Relaxed crystal structures

CaLaCrTiO6 (Cm), relaxed in r2SCAN:
{"group": "Im", "cell": {"a": 5.483, "b": 5.448, "c": 7.679, "beta": 89.95}, "sites": [["Ca", "2a", 0.504, 0, 0.25], ["La", "2a", 0.4865, 0, 0.7487], ["Cr", "2a", -0.0078, 0, 0], ["Ti", "2a", -0.0074, 0, 0.4985], ["O", "2a", 0.0736, 0, 0.2515], ["O", "2a", 0.9198, 0, 0.7483], ["O", "4b", 0.2401, 0.2541, 0.9582], ["O", "4b", 0.7369, 0.2479, 0.0412]]}
